Relaxed structures from a DFT study of these cases:
- GaCl3 adsorbed on a full inhibitor layer of (dimethylamino)trimethylsilane (bound by SiMe3(NMe2) → SiC5H14N* + ½ H2; 2.0 per nm²) on bare Mo(110)
- the reaction GaCl3 → GaCl2* + Cl* at a full inhibitor layer of (dimethylamino)trimethylsilane (bound by SiMe3(NMe2) → SiC5H14N* + ½ H2; 2.0 per nm²) on bare Mo(110)
- the reaction [C5H14NSi]* + GaCl3 → Cl* + [C5H14NSi]GaCl2* at a full inhibitor layer of (dimethylamino)trimethylsilane (bound by SiMe3(NMe2) → SiC5H14N* + ½ H2; 2.0 per nm²) on bare Mo(110)
- the reaction GaCl3 → GaCl2* + Cl* at a full inhibitor layer of (dimethylamino)trimethylsilane (bound by SiMe3(NMe2) → SiC5H14N* + ½ H2; 2.0 per nm²), less one molecule per cell, on bare Mo(110)

They can include metastable forms and reference structures, such as a clean host or a free molecule. Learned potentials proposed many of the starting structures, and made any amorphous part.

A slab (C15Cl3GaH42Mo88N3Si3), relaxed in r2SCAN+rVV10 with the first 44 atoms held:
155
Lattice="12.9631 0 0 -6.1003 11.8623 0 0 0 25" pbc="T T F"
Mo 6.482 0 6
Mo 9.15 0.539 6
Mo 11.819 1.078 6
Mo 1.525 1.618 6
Mo 4.194 2.157 6
Mo 6.863 2.696 6
Mo 9.532 3.235 6
Mo -0.762 3.774 6
Mo 1.906 4.314 6
Mo 4.575 4.853 6
Mo 7.244 5.392 6
Mo -3.05 5.931 6
Mo -0.381 6.47 6
Mo 2.288 7.01 6
Mo 4.957 7.549 6
Mo 7.625 8.088 6
Mo -2.669 8.627 6
Mo 0 9.166 6
Mo 2.669 9.706 6
Mo 5.338 10.245 6
Mo -4.957 10.784 6
Mo -2.288 11.323 6
Mo 0 0 8.223
Mo 2.669 0.539 8.223
Mo 5.338 1.078 8.223
Mo 8.007 1.618 8.223
Mo 10.676 2.157 8.223
Mo 0.381 2.696 8.223
Mo 3.05 3.235 8.223
Mo 5.719 3.774 8.223
Mo 8.388 4.314 8.223
Mo -1.906 4.853 8.223
Mo 0.763 5.392 8.223
Mo 3.431 5.931 8.223
Mo 6.1 6.47 8.223
Mo 8.769 7.01 8.223
Mo -1.525 7.549 8.223
Mo 1.144 8.088 8.223
Mo 3.813 8.627 8.223
Mo 6.482 9.166 8.223
Mo -3.813 9.706 8.223
Mo -1.144 10.245 8.223
Mo 1.525 10.784 8.223
Mo 4.194 11.323 8.223
Mo 11.819 1.075 10.447
Mo -0.737 3.766 10.431
Mo 7.601 8.104 10.44
Mo -0.007 9.166 10.444
Mo 6.484 0.007 10.457
Mo 9.147 0.54 10.459
Mo 1.534 1.621 10.467
Mo 4.178 2.139 10.475
Mo 6.874 2.722 10.476
Mo 9.528 3.239 10.469
Mo 1.916 4.318 10.472
Mo 4.574 4.857 10.467
Mo 7.245 5.403 10.466
Mo 9.889 5.923 10.461
Mo -0.393 6.457 10.46
Mo 2.29 7.021 10.48
Mo 4.953 7.541 10.452
Mo -2.682 8.612 10.459
Mo 2.677 9.707 10.465
Mo 5.334 10.228 10.463
Mo -4.939 10.802 10.473
Mo -2.288 11.326 10.459
Mo 0.009 0.029 12.588
Mo 5.339 1.061 12.577
Mo 8.058 1.592 12.613
Mo 10.724 2.212 12.585
Mo 0.375 2.697 12.581
Mo 3.013 3.204 12.613
Mo 5.768 3.779 12.556
Mo -1.95 4.85 12.561
Mo 0.727 5.413 12.646
Mo 3.501 5.949 12.605
Mo 6.152 6.476 12.584
Mo 8.8 6.962 12.616
Mo -1.527 7.611 12.6
Mo 1.134 8.119 12.568
Mo 6.479 9.154 12.568
Mo -3.821 9.707 12.564
Mo -1.142 10.232 12.556
Mo 1.514 10.746 12.616
Mo 4.195 11.391 12.572
Mo 3.781 8.625 12.748
Mo 2.675 0.532 12.77
Mo 8.347 4.224 12.805
C -2.65 6.428 14.306
C 2.573 11.588 14.401
H -2.019 5.481 14.478
H 3.68 11.86 14.515
H -1.96 7.199 14.748
H 5.21 0.609 14.843
Cl 3.692 4.394 14.805
H 8.197 0.625 14.854
H -1.787 10.387 14.997
H 5.904 8.894 15.073
N 3.791 8.996 15.141
H 0.439 2.238 15.191
N 8.569 4.301 15.238
H 0.492 8.734 15.247
H -3.52 10.093 15.232
H 5.254 10.529 15.237
N 3.171 0.278 15.325
Cl 0.559 5.707 15.258
H 6.83 6.944 15.331
H 9.261 2.31 15.387
H 10.546 3.515 15.404
H 4.345 2.047 15.482
H 6.492 4.666 15.481
H 2.656 7.245 15.53
C 4.451 0.969 15.572
H 6.966 2.967 15.558
H 4.411 7.033 15.585
C 5.117 9.496 15.551
C -2.673 10.703 15.562
H 7.307 10.93 15.615
Si 9.112 5.978 15.668
Si 2.525 10.196 15.654
C 9.534 3.301 15.757
C 7.257 3.982 15.847
C 3.59 7.705 15.841
H 7.944 8.099 16.032
C 0.993 2.355 16.134
C 7.64 7.049 16.055
C 0.918 9.338 16.052
Ga 1.835 4.099 16.172
H 0.183 10.113 16.293
Si 1.918 0.798 16.534
H 4.862 0.727 16.562
H 5.255 9.42 16.637
H -2.473 10.487 16.625
C -5.409 11.266 16.627
H 0.237 2.428 16.932
H 9.528 3.284 16.854
H 7.303 4.039 16.944
H 3.583 7.84 16.932
H 1.043 8.709 16.939
H 7.26 6.821 17.056
H 6.634 11.614 17.101
H -1.933 5.363 17.174
H -5.041 10.408 17.194
H 3.953 11.566 17.208
C -2.871 5.913 17.269
C 3.067 10.935 17.301
H -2.616 6.939 17.556
H 2.255 11.566 17.677
Cl 2.563 4.887 18.069
H 9.518 5.483 18.094
H 3.264 10.177 18.064
C 2.748 1.021 18.196
H 3.406 1.891 18.23
H 3.319 0.143 18.507
H 1.971 1.186 18.948

A slab (C15Cl3GaH42Mo88N3Si3), relaxed in r2SCAN+rVV10 with the first 44 atoms held:
155
Lattice="12.9631 0 0 -6.1003 11.8623 0 0 0 25" pbc="T T F"
Mo 6.482 0 6
Mo 9.15 0.539 6
Mo 11.819 1.078 6
Mo 1.525 1.618 6
Mo 4.194 2.157 6
Mo 6.863 2.696 6
Mo 9.532 3.235 6
Mo -0.762 3.774 6
Mo 1.906 4.314 6
Mo 4.575 4.853 6
Mo 7.244 5.392 6
Mo -3.05 5.931 6
Mo -0.381 6.47 6
Mo 2.288 7.01 6
Mo 4.957 7.549 6
Mo 7.625 8.088 6
Mo -2.669 8.627 6
Mo 0 9.166 6
Mo 2.669 9.706 6
Mo 5.338 10.245 6
Mo -4.957 10.784 6
Mo -2.288 11.323 6
Mo 0 0 8.223
Mo 2.669 0.539 8.223
Mo 5.338 1.078 8.223
Mo 8.007 1.618 8.223
Mo 10.676 2.157 8.223
Mo 0.381 2.696 8.223
Mo 3.05 3.235 8.223
Mo 5.719 3.774 8.223
Mo 8.388 4.314 8.223
Mo -1.906 4.853 8.223
Mo 0.763 5.392 8.223
Mo 3.431 5.931 8.223
Mo 6.1 6.47 8.223
Mo 8.769 7.01 8.223
Mo -1.525 7.549 8.223
Mo 1.144 8.088 8.223
Mo 3.813 8.627 8.223
Mo 6.482 9.166 8.223
Mo -3.813 9.706 8.223
Mo -1.144 10.245 8.223
Mo 1.525 10.784 8.223
Mo 4.194 11.323 8.223
Mo 11.819 1.076 10.447
Mo -0.737 3.766 10.432
Mo 7.6 8.104 10.438
Mo -0.006 9.168 10.443
Mo 6.484 0.008 10.454
Mo 9.147 0.539 10.46
Mo 1.535 1.622 10.467
Mo 4.178 2.139 10.473
Mo 6.876 2.719 10.476
Mo 9.527 3.239 10.469
Mo 1.915 4.319 10.471
Mo 4.575 4.856 10.468
Mo 7.246 5.403 10.466
Mo 9.89 5.923 10.46
Mo -0.393 6.457 10.459
Mo 2.291 7.021 10.482
Mo 4.953 7.541 10.451
Mo -2.682 8.612 10.457
Mo 2.678 9.706 10.465
Mo 5.335 10.227 10.46
Mo -4.939 10.803 10.471
Mo -2.288 11.326 10.458
Mo 0.008 0.031 12.587
Mo 5.339 1.061 12.575
Mo 8.055 1.59 12.614
Mo 10.725 2.212 12.585
Mo 0.376 2.698 12.581
Mo 3.012 3.204 12.615
Mo 5.769 3.778 12.555
Mo -1.949 4.854 12.561
Mo 0.724 5.413 12.645
Mo 3.5 5.949 12.607
Mo 6.152 6.476 12.587
Mo 8.801 6.963 12.615
Mo -1.528 7.614 12.597
Mo 1.135 8.12 12.569
Mo 6.479 9.156 12.568
Mo -3.823 9.708 12.562
Mo -1.14 10.232 12.554
Mo 1.517 10.745 12.62
Mo 4.194 11.389 12.569
Mo 3.781 8.625 12.749
Mo 2.673 0.533 12.77
Mo 8.348 4.223 12.806
C -2.653 6.441 14.309
C 2.582 11.594 14.398
H -2.018 5.498 14.479
H 3.695 11.842 14.516
H -1.968 7.216 14.75
H 5.207 0.615 14.84
Cl 3.687 4.399 14.807
H 8.225 0.639 14.852
H -1.787 10.389 14.993
H 5.889 8.888 15.083
N 3.778 8.997 15.147
H 0.433 2.238 15.187
N 8.582 4.304 15.238
H 0.48 8.734 15.243
H -3.521 10.093 15.224
H 5.246 10.524 15.245
N 3.167 0.278 15.318
Cl 0.55 5.702 15.258
H 6.819 6.935 15.322
H 9.31 2.325 15.372
H 10.572 3.553 15.407
H 4.337 2.05 15.477
H 6.501 4.638 15.481
H 2.637 7.248 15.533
C 4.446 0.972 15.566
H 7.001 2.948 15.57
H 4.392 7.033 15.599
C 5.104 9.492 15.56
C -2.676 10.703 15.556
H 7.306 10.92 15.608
Si 9.108 5.986 15.669
Si 2.512 10.2 15.652
C 9.563 3.317 15.753
C 3.571 7.708 15.848
C 7.276 3.969 15.851
C 7.625 7.045 16.049
H 7.921 8.098 16.03
C 0.9 9.35 16.043
C 0.987 2.351 16.129
Ga 1.829 4.096 16.171
H 0.164 10.128 16.267
Si 1.911 0.794 16.526
H 4.855 0.731 16.558
H 5.239 9.416 16.647
H -2.478 10.489 16.62
C -5.412 11.259 16.619
H 9.553 3.29 16.85
H 0.232 2.424 16.928
H 7.322 4.035 16.948
H 3.557 7.845 16.938
H 1.018 8.732 16.939
H 7.242 6.813 17.048
H 6.629 11.607 17.09
H -1.933 5.402 17.183
H -5.044 10.404 17.19
H 3.936 11.563 17.218
C -2.884 5.931 17.275
C 3.046 10.936 17.302
H -2.653 6.96 17.569
H 2.234 11.57 17.674
Cl 2.551 4.878 18.073
H 9.509 5.484 18.094
H 3.234 10.176 18.065
C 2.742 1.015 18.188
H 3.401 1.885 18.223
H 3.313 0.136 18.498
H 1.965 1.178 18.941

A slab (C15Cl3GaH42Mo88N3Si3), relaxed in r2SCAN+rVV10 with the first 44 atoms held:
155
Lattice="12.9631 0 0 -6.1003 11.8623 0 0 0 25" pbc="T T F"
Mo 6.482 0 6
Mo 9.15 0.539 6
Mo 11.819 1.078 6
Mo 1.525 1.618 6
Mo 4.194 2.157 6
Mo 6.863 2.696 6
Mo 9.532 3.235 6
Mo -0.762 3.774 6
Mo 1.906 4.314 6
Mo 4.575 4.853 6
Mo 7.244 5.392 6
Mo -3.05 5.931 6
Mo -0.381 6.47 6
Mo 2.288 7.01 6
Mo 4.957 7.549 6
Mo 7.625 8.088 6
Mo -2.669 8.627 6
Mo 0 9.166 6
Mo 2.669 9.706 6
Mo 5.338 10.245 6
Mo -4.957 10.784 6
Mo -2.288 11.323 6
Mo 0 0 8.223
Mo 2.669 0.539 8.223
Mo 5.338 1.078 8.223
Mo 8.007 1.618 8.223
Mo 10.676 2.157 8.223
Mo 0.381 2.696 8.223
Mo 3.05 3.235 8.223
Mo 5.719 3.774 8.223
Mo 8.388 4.314 8.223
Mo -1.906 4.853 8.223
Mo 0.763 5.392 8.223
Mo 3.431 5.931 8.223
Mo 6.1 6.47 8.223
Mo 8.769 7.01 8.223
Mo -1.525 7.549 8.223
Mo 1.144 8.088 8.223
Mo 3.813 8.627 8.223
Mo 6.482 9.166 8.223
Mo -3.813 9.706 8.223
Mo -1.144 10.245 8.223
Mo 1.525 10.784 8.223
Mo 4.194 11.323 8.223
Mo 11.799 1.08 10.439
Mo 4.205 2.157 10.418
Mo -0.748 3.771 10.444
Mo 1.905 4.303 10.446
Mo -0.378 6.452 10.406
Mo 4.971 7.547 10.437
Mo -2.667 8.629 10.449
Mo 9.128 0.536 10.463
Mo 1.529 1.613 10.472
Mo 6.866 2.71 10.476
Mo 9.536 3.257 10.473
Mo 4.577 4.841 10.458
Mo 7.271 5.4 10.499
Mo 9.902 5.914 10.488
Mo 2.296 7.015 10.466
Mo 7.631 8.106 10.452
Mo 0.015 9.179 10.452
Mo 2.67 9.716 10.48
Mo 5.325 10.237 10.465
Mo -4.972 10.794 10.451
Mo -2.292 11.322 10.477
Mo 0.36 11.854 10.456
Mo 8.03 1.65 12.545
Mo -1.411 7.567 12.534
Mo 2.693 0.612 12.582
Mo 5.345 1.063 12.61
Mo 10.69 2.183 12.563
Mo 0.351 2.719 12.633
Mo 2.992 3.262 12.605
Mo 5.664 3.763 12.594
Mo -1.958 4.88 12.639
Mo 0.775 5.372 12.604
Mo 3.478 5.954 12.563
Mo 6.139 6.452 12.556
Mo 1.173 8.063 12.595
Mo 6.443 9.085 12.581
Mo -3.864 9.732 12.646
Mo 4.195 11.378 12.624
Mo 6.826 11.841 12.597
Mo 8.834 7.022 12.721
Mo 3.836 8.561 12.69
Mo -1.132 10.215 12.683
Mo 1.605 10.743 12.682
Mo 8.358 4.312 12.849
C 1.345 3.74 14.375
C 9.546 5.424 14.44
Cl -4.559 11.35 14.517
H 2.46 3.594 14.577
H 1.207 4.86 14.564
H 9.438 6.566 14.595
Ga -2.505 8.655 14.56
C 2.81 11.047 14.6
H -2.316 5.284 14.671
H 3.871 11.426 14.719
H 7.424 1.566 14.774
H 5.539 2.955 14.85
Cl -0.693 11.612 14.763
H 6.184 8.475 14.872
H 4.712 6.486 15.14
H 0.882 7.965 15.066
N 4.063 8.488 15.071
H 2.248 11.84 15.096
N 7.525 3.608 15.186
H 9.051 2.147 15.293
H 5.707 4.675 15.316
H 2.958 6.698 15.286
H 5.477 10.067 15.265
C 7.978 2.248 15.449
H 11.307 2.55 15.409
H 12.243 1.059 15.477
C 6.097 3.674 15.488
C 5.396 8.996 15.455
C 3.927 7.111 15.578
H 6.887 6.684 15.657
Si 2.77 9.573 15.716
Si 8.546 4.887 15.9
C 1.194 8.604 15.906
C -0.881 2.018 15.972
Si 0.659 3.078 16.035
H 0.362 9.288 16.091
H -0.433 5.292 16.449
H 7.724 1.913 16.466
H 5.885 3.376 16.524
H 3.365 3.599 16.454
C 7.456 6.268 16.488
H 5.615 8.798 16.511
H 3.974 1.946 16.629
H 4.021 7.071 16.674
N 1.889 2.138 16.789
H 1.273 7.946 16.779
Cl -2.601 8.704 16.756
H 8.084 7.07 16.887
H 11.71 1.837 16.986
C 3.222 2.659 16.992
C 0.252 4.638 17
H 10.211 3.455 17.125
H 1.162 5.217 17.19
H 2.44 0.169 17.282
H 0.706 0.479 17.308
H 6.763 5.946 17.27
C 9.504 4.246 17.363
C 1.677 0.914 17.537
C 3.251 10.094 17.456
H 4.123 10.753 17.473
H 10.066 5.081 17.791
H 2.415 10.644 17.898
H -0.202 4.406 17.966
H 3.427 2.854 18.057
H 8.823 3.877 18.135
H 3.454 9.244 18.113
H 1.729 1.088 18.623

A slab (C15Cl3GaH42Mo88N3Si3), relaxed in r2SCAN+rVV10 with the first 44 atoms held:
155
Lattice="12.9631 0 0 -6.1003 11.8623 0 0 0 25" pbc="T T F"
Mo 6.482 0 6
Mo 9.15 0.539 6
Mo 11.819 1.078 6
Mo 1.525 1.618 6
Mo 4.194 2.157 6
Mo 6.863 2.696 6
Mo 9.532 3.235 6
Mo -0.762 3.774 6
Mo 1.906 4.314 6
Mo 4.575 4.853 6
Mo 7.244 5.392 6
Mo -3.05 5.931 6
Mo -0.381 6.47 6
Mo 2.288 7.01 6
Mo 4.957 7.549 6
Mo 7.625 8.088 6
Mo -2.669 8.627 6
Mo 0 9.166 6
Mo 2.669 9.706 6
Mo 5.338 10.245 6
Mo -4.957 10.784 6
Mo -2.288 11.323 6
Mo 0 0 8.223
Mo 2.669 0.539 8.223
Mo 5.338 1.078 8.223
Mo 8.007 1.618 8.223
Mo 10.676 2.157 8.223
Mo 0.381 2.696 8.223
Mo 3.05 3.235 8.223
Mo 5.719 3.774 8.223
Mo 8.388 4.314 8.223
Mo -1.906 4.853 8.223
Mo 0.763 5.392 8.223
Mo 3.431 5.931 8.223
Mo 6.1 6.47 8.223
Mo 8.769 7.01 8.223
Mo -1.525 7.549 8.223
Mo 1.144 8.088 8.223
Mo 3.813 8.627 8.223
Mo 6.482 9.166 8.223
Mo -3.813 9.706 8.223
Mo -1.144 10.245 8.223
Mo 1.525 10.784 8.223
Mo 4.194 11.323 8.223
Mo -0.766 3.764 10.43
Mo 7.219 5.407 10.445
Mo 7.602 8.088 10.437
Mo -0.006 9.174 10.435
Mo 5.338 10.214 10.434
Mo -2.287 11.315 10.448
Mo 6.508 0.019 10.477
Mo 9.163 0.546 10.463
Mo 11.829 1.077 10.458
Mo 1.542 1.619 10.457
Mo 4.184 2.13 10.488
Mo 6.854 2.67 10.469
Mo 9.54 3.228 10.461
Mo 1.9 4.322 10.46
Mo 4.574 4.859 10.457
Mo -3.039 5.938 10.456
Mo -0.385 6.458 10.463
Mo 2.288 7.029 10.455
Mo 4.945 7.532 10.478
Mo -2.684 8.616 10.458
Mo 2.677 9.712 10.472
Mo -4.939 10.808 10.478
Mo 8.394 4.312 12.542
Mo -3.825 9.693 12.534
Mo 6.823 11.834 12.536
Mo 5.247 1 12.614
Mo 10.78 2.18 12.645
Mo 0.404 2.672 12.608
Mo 3.025 3.227 12.571
Mo 5.733 3.75 12.65
Mo 0.789 5.419 12.567
Mo 3.425 5.902 12.639
Mo 6.175 6.493 12.617
Mo 8.766 6.971 12.635
Mo -1.458 7.609 12.602
Mo 1.147 8.098 12.585
Mo 6.451 9.157 12.567
Mo -1.142 10.256 12.573
Mo 1.521 10.751 12.613
Mo 4.192 11.346 12.56
Mo -1.958 4.962 12.706
Mo 3.77 8.618 12.724
Mo 8.049 1.668 12.781
Mo 2.671 0.549 12.934
C 1.952 2.401 14.447
C -2.453 6.572 14.405
C 2.672 11.564 14.375
H 3.799 11.684 14.511
Cl 6.218 2.045 14.607
H 0.894 2.778 14.617
Ga 9.533 3.505 14.612
Cl 5.129 5.361 14.58
H -3.522 6.967 14.575
H -1.847 7.536 14.584
H 2.557 3.314 14.706
H 8.464 0.664 14.844
H -4.116 9.548 15.03
H -1.833 10.147 15.124
Cl 11.108 1.899 15.334
H 5.744 8.445 15.313
N 3.682 8.913 15.251
H 5.382 10.182 15.317
H -5.385 10.755 15.286
N -3.413 11.532 15.269
H 0.399 8.948 15.353
H -1.328 11.801 15.517
H 2.312 7.319 15.554
C -4.378 10.468 15.582
H 7.941 5.725 15.658
C 5.061 9.211 15.703
Si 2.539 10.25 15.693
C -2.093 11.051 15.697
H 0.272 5.82 15.85
Si 2.262 1.294 15.906
H -0.351 4.172 15.869
H 3.996 6.932 15.91
C 3.237 7.704 15.985
Si -2.143 5.871 16.1
C 0.864 9.561 16.129
C -0.447 5.152 16.339
H 0.213 10.419 16.309
H 4.494 2.347 16.369
N 9.562 4.598 16.446
H 7.473 4.343 16.645
C 8.195 5.16 16.558
H -0.033 0.557 16.683
H -4.362 10.219 16.655
H 5.132 9.219 16.799
H -2.102 10.779 16.765
C 3.633 2.016 16.947
C 0.825 1.093 17.083
H 3.086 7.923 17.053
H 0.923 8.99 17.061
H -3.342 7.769 17.201
H 4.078 11.567 17.185
H -1.592 7.96 17.263
C 3.139 11.023 17.302
H 0.476 2.081 17.396
H -0.18 5.076 17.398
H 8.114 5.804 17.439
C -2.404 7.232 17.365
H 3.215 2.894 17.452
H 10.853 3.371 17.59
C 9.853 3.793 17.649
H 2.383 11.747 17.627
H 3.978 1.323 17.721
H 9.138 2.969 17.716
H 1.179 0.569 17.977
H 3.255 10.292 18.108
H -2.392 6.869 18.397
H 9.763 4.406 18.552

A slab (C10Cl3GaH28Mo88N2Si2), relaxed in r2SCAN+rVV10 with the first 44 atoms held:
134
Lattice="12.9631 0 0 -6.1003 11.8623 0 0 0 27.5" pbc="T T F"
Mo 6.482 0 6
Mo 9.15 0.539 6
Mo 11.819 1.078 6
Mo 1.525 1.618 6
Mo 4.194 2.157 6
Mo 6.863 2.696 6
Mo 9.532 3.235 6
Mo -0.762 3.774 6
Mo 1.906 4.314 6
Mo 4.575 4.853 6
Mo 7.244 5.392 6
Mo -3.05 5.931 6
Mo -0.381 6.47 6
Mo 2.288 7.01 6
Mo 4.957 7.549 6
Mo 7.625 8.088 6
Mo -2.669 8.627 6
Mo 0 9.166 6
Mo 2.669 9.706 6
Mo 5.338 10.245 6
Mo -4.957 10.784 6
Mo -2.288 11.323 6
Mo 0 0 8.223
Mo 2.669 0.539 8.223
Mo 5.338 1.078 8.223
Mo 8.007 1.618 8.223
Mo 10.676 2.157 8.223
Mo 0.381 2.696 8.223
Mo 3.05 3.235 8.223
Mo 5.719 3.774 8.223
Mo 8.388 4.314 8.223
Mo -1.906 4.853 8.223
Mo 0.763 5.392 8.223
Mo 3.431 5.931 8.223
Mo 6.1 6.47 8.223
Mo 8.769 7.01 8.223
Mo -1.525 7.549 8.223
Mo 1.144 8.088 8.223
Mo 3.813 8.627 8.223
Mo 6.482 9.166 8.223
Mo -3.813 9.706 8.223
Mo -1.144 10.245 8.223
Mo 1.525 10.784 8.223
Mo 4.194 11.323 8.223
Mo 6.464 0.003 10.449
Mo -0.761 3.762 10.431
Mo 2.301 7.001 10.444
Mo 4.977 7.534 10.424
Mo 7.607 8.102 10.418
Mo 2.667 9.692 10.441
Mo 5.342 10.251 10.444
Mo -2.289 11.334 10.437
Mo 9.138 0.542 10.454
Mo 11.816 1.085 10.454
Mo 1.529 1.624 10.467
Mo 4.176 2.14 10.461
Mo 6.868 2.708 10.478
Mo 9.539 3.232 10.455
Mo 1.892 4.312 10.466
Mo 4.575 4.84 10.463
Mo 7.256 5.394 10.465
Mo 9.9 5.932 10.469
Mo -0.375 6.485 10.504
Mo -2.669 8.62 10.486
Mo 0.004 9.159 10.481
Mo -4.939 10.802 10.462
Mo -0.012 0.03 12.559
Mo 5.32 1.026 12.592
Mo 8.058 1.676 12.607
Mo 10.675 2.168 12.586
Mo 3.016 3.292 12.606
Mo 5.676 3.794 12.586
Mo -1.942 4.849 12.589
Mo 0.793 5.407 12.582
Mo 3.422 5.973 12.592
Mo 6.107 6.497 12.561
Mo 8.811 6.974 12.621
Mo 3.836 8.602 12.57
Mo 6.494 9.164 12.565
Mo -3.84 9.703 12.567
Mo -1.156 10.187 12.593
Mo 1.532 10.853 12.611
Mo 4.231 11.324 12.614
Mo 2.67 0.531 12.725
Mo 0.395 2.671 12.653
Mo -1.561 7.525 12.713
Mo 1.17 8.13 12.726
Mo 8.313 4.262 12.758
C -2.783 6.328 14.389
Cl 6.95 0.56 14.546
C 1.509 3.264 14.522
H 2.632 3.424 14.643
H -2.249 5.328 14.569
Cl -0.474 8.796 14.64
Ga 2.976 9.7 14.621
H 1.111 4.175 15.004
H -2.143 7.011 14.973
H 12.183 0.445 15.138
N 2.465 0.506 15.152
N 8.213 4.313 15.155
H 6.139 4.79 15.189
H 6.543 7.123 15.159
H -5.064 10.791 15.248
H -3.363 10.279 15.28
H 4.21 1.688 15.441
H 8.793 2.29 15.433
H 6.522 3.062 15.365
H -1.623 11.802 15.398
H 10.121 3.445 15.504
C 6.833 4.074 15.639
Si 8.786 5.974 15.605
C -4.076 11.038 15.633
C 3.805 0.722 15.75
Si 1.307 1.813 15.689
C 9.08 3.281 15.784
C -0.395 1.083 15.94
C 7.359 7.149 15.887
H 7.743 8.173 15.875
H 11.853 1.906 16.041
H 6.772 4.162 16.733
Cl 2.609 10.072 16.73
H -4.091 10.998 16.732
H 3.76 0.676 16.844
H 12.546 0.508 16.871
H 8.987 3.308 16.876
H 6.937 6.961 16.881
H -2.427 5.308 17.29
C 9.614 5.891 17.29
C 1.819 2.385 17.404
H 2.773 2.915 17.411
H -3.091 6.912 17.589
H 1.058 3.081 17.768
H 1.875 1.565 18.125
H 8.952 5.489 18.061

A slab (C10Cl3GaH28Mo88N2Si2), relaxed in r2SCAN+rVV10 with the first 44 atoms held:
134
Lattice="12.9631 0 0 -6.1003 11.8623 0 0 0 27.5" pbc="T T F"
Mo 6.482 0 6
Mo 9.15 0.539 6
Mo 11.819 1.078 6
Mo 1.525 1.618 6
Mo 4.194 2.157 6
Mo 6.863 2.696 6
Mo 9.532 3.235 6
Mo -0.762 3.774 6
Mo 1.906 4.314 6
Mo 4.575 4.853 6
Mo 7.244 5.392 6
Mo -3.05 5.931 6
Mo -0.381 6.47 6
Mo 2.288 7.01 6
Mo 4.957 7.549 6
Mo 7.625 8.088 6
Mo -2.669 8.627 6
Mo 0 9.166 6
Mo 2.669 9.706 6
Mo 5.338 10.245 6
Mo -4.957 10.784 6
Mo -2.288 11.323 6
Mo 0 0 8.223
Mo 2.669 0.539 8.223
Mo 5.338 1.078 8.223
Mo 8.007 1.618 8.223
Mo 10.676 2.157 8.223
Mo 0.381 2.696 8.223
Mo 3.05 3.235 8.223
Mo 5.719 3.774 8.223
Mo 8.388 4.314 8.223
Mo -1.906 4.853 8.223
Mo 0.763 5.392 8.223
Mo 3.431 5.931 8.223
Mo 6.1 6.47 8.223
Mo 8.769 7.01 8.223
Mo -1.525 7.549 8.223
Mo 1.144 8.088 8.223
Mo 3.813 8.627 8.223
Mo 6.482 9.166 8.223
Mo -3.813 9.706 8.223
Mo -1.144 10.245 8.223
Mo 1.525 10.784 8.223
Mo 4.194 11.323 8.223
Mo 9.134 0.555 10.437
Mo -0.76 3.752 10.431
Mo 7.603 8.095 10.438
Mo 5.348 10.24 10.437
Mo -2.296 11.318 10.441
Mo 11.822 1.087 10.453
Mo 1.525 1.621 10.464
Mo 4.195 2.134 10.46
Mo 6.876 2.714 10.468
Mo 9.541 3.239 10.455
Mo 1.9 4.31 10.461
Mo 4.58 4.85 10.463
Mo 7.259 5.4 10.46
Mo 9.89 5.922 10.467
Mo -0.382 6.463 10.469
Mo 2.299 7.007 10.452
Mo 4.955 7.547 10.455
Mo -2.674 8.622 10.472
Mo 0.005 9.157 10.469
Mo 2.66 9.723 10.477
Mo -4.941 10.803 10.459
Mo 0.367 11.855 10.473
Mo 0.01 0.042 12.597
Mo 5.32 1.086 12.577
Mo 8.026 1.61 12.562
Mo 10.684 2.177 12.597
Mo 3.031 3.295 12.603
Mo 5.7 3.779 12.573
Mo -1.95 4.828 12.578
Mo 0.787 5.427 12.588
Mo 3.4 5.913 12.622
Mo 6.108 6.52 12.599
Mo 8.778 6.966 12.637
Mo -1.567 7.522 12.627
Mo 1.085 8.063 12.624
Mo 3.873 8.6 12.626
Mo 6.547 9.226 12.564
Mo -3.788 9.706 12.588
Mo -1.145 10.18 12.6
Mo 4.233 11.366 12.606
Mo 2.667 0.526 12.703
Mo 0.4 2.676 12.659
Mo 1.549 10.828 12.655
Mo 8.313 4.27 12.754
C -2.634 6.348 14.351
C 1.547 3.293 14.514
H -2.001 5.392 14.512
H 2.647 3.601 14.596
Cl 4.469 6.978 14.585
Cl 0.393 9.684 14.598
Ga 3.649 10.392 14.779
H -1.975 7.097 14.855
H 4.854 0.335 15.03
H 1.078 4.17 14.998
N 2.755 0.632 15.1
H 4.348 2.035 15.221
N 8.295 4.325 15.15
H 12.473 0.385 15.254
H 8.548 2.228 15.282
H 6.449 3.318 15.296
H 6.318 5.091 15.337
H -2.856 10.452 15.329
H 10.055 3.148 15.366
H 7.13 7.462 15.39
H -4.596 10.797 15.376
C 4.127 1.007 15.515
Si 1.539 1.854 15.705
C 9.011 3.138 15.682
C 6.909 4.241 15.672
Si 9.079 5.889 15.673
C -3.615 11.158 15.686
C -0.09 1.018 16.052
H -0.841 1.796 16.224
C 7.853 7.202 16.161
H 8.431 8.107 16.378
H 4.26 0.904 16.6
H 8.959 3.096 16.777
H 6.901 4.204 16.77
H -3.568 11.192 16.784
Cl 3.392 9.906 16.868
H -0.024 0.415 16.963
H -2.079 4.827 17.068
H 7.32 6.922 17.074
C 10.065 5.531 17.23
H 3.052 3.067 17.305
C 2.141 2.469 17.375
H -2.459 6.47 17.581
H 1.365 3.109 17.805
H 9.44 5.144 18.039
H 2.317 1.657 18.086
